Relaxed point defects in SrIrO3 (Pnma)

Each is one defect in a periodic cell, named by the atoms that it adds and removes. Nearby atoms may have rearranged, and its site needn't be the most stable one. Unless it was free, the lattice is the bulk crystal's, which may come from another functional.

One O vacancy (Ir16O47Sr16, net moment 15.5 μB), relaxed in r2SCAN:
79
Lattice="0 0 11.1611 -5.5941 7.8826 5.5806 0 -15.7653 -22.3222" pbc="T T T"
Sr -2.999 -9.886 -16.805
O -1.21 -12.117 -15.06
O -2.74 -9.839 -14.392
Sr -0.203 -9.867 -13.951
Ir -2.804 -11.811 -13.947
Ir -2.794 -7.882 -13.941
O -4.423 -8.213 -12.791
O -1.618 -11.495 -12.333
O -1.631 -8.194 -12.314
O -0.055 -13.796 -11.577
O -5.538 -5.892 -11.586
Sr -2.993 -9.856 -11.171
Ir -5.575 -7.881 -11.164
O -3.948 -7.591 -9.986
O -1.138 -12.129 -9.513
O -1.15 -7.579 -9.523
O -2.64 -9.855 -8.78
Ir -2.781 -11.823 -8.37
Ir -2.783 -7.89 -8.362
Sr -5.392 -5.906 -8.41
Ir -2.791 -3.945 -8.367
Sr -0.155 -9.884 -8.317
O -2.902 -5.919 -7.941
O -4.416 -8.227 -7.21
O -4.413 -3.623 -7.195
O -1.548 -11.556 -6.779
O -1.624 -8.2 -6.741
O -0.127 -5.911 -6.003
Ir -5.578 -7.89 -5.593
Ir -5.59 -3.937 -5.574
Sr -2.997 -1.962 -5.587
Sr -2.6 -5.889 -5.524
O -5.506 -1.968 -5.143
O -3.961 -7.579 -4.418
O -3.99 -4.226 -4.376
O -1.132 -4.222 -3.989
O -1.153 -7.596 -3.942
O -2.855 -1.985 -3.12
Sr -5.407 -5.982 -2.851
Ir -2.898 -3.938 -2.703
Sr -0.258 -1.995 -2.737
O -2.88 -5.898 -2.376
O -4.425 -0.285 -1.62
O -1.61 -0.304 -1.18
O -1.698 -3.657 -1.111
O -0.097 -5.914 -0.429
Ir -5.491 -3.931 -0.093
Ir -0.01 -3.948 0.002
Sr -2.952 -1.911 0.016
Ir -5.589 0.007 0.001
Sr -2.59 -5.918 0.052
O -5.494 -1.983 0.339
O -3.947 -4.196 1.144
O -3.959 0.319 1.171
O -1.182 0.279 1.609
O -1.149 -4.246 1.656
O -2.719 -1.965 2.395
Sr -5.381 1.986 2.744
Sr -0.206 -1.988 2.83
Ir -2.801 0.003 2.806
O -2.86 1.97 3.228
O -4.433 -0.311 3.954
O -4.428 4.252 3.95
O -1.631 -3.611 4.412
O -1.625 -0.293 4.426
Ir -0.002 -3.933 5.576
Ir -5.591 0.001 5.58
Sr -2.529 1.988 5.642
O -5.534 5.907 5.998
O -3.954 0.321 6.727
O -3.965 3.629 6.738
O -1.161 0.291 7.208
Sr -5.367 1.959 8.336
Ir -2.802 0.006 8.368
O -2.848 1.972 8.8
O -4.398 4.209 9.57
Sr -2.569 1.976 11.204
O -5.509 5.924 11.601
O -3.951 3.636 12.327
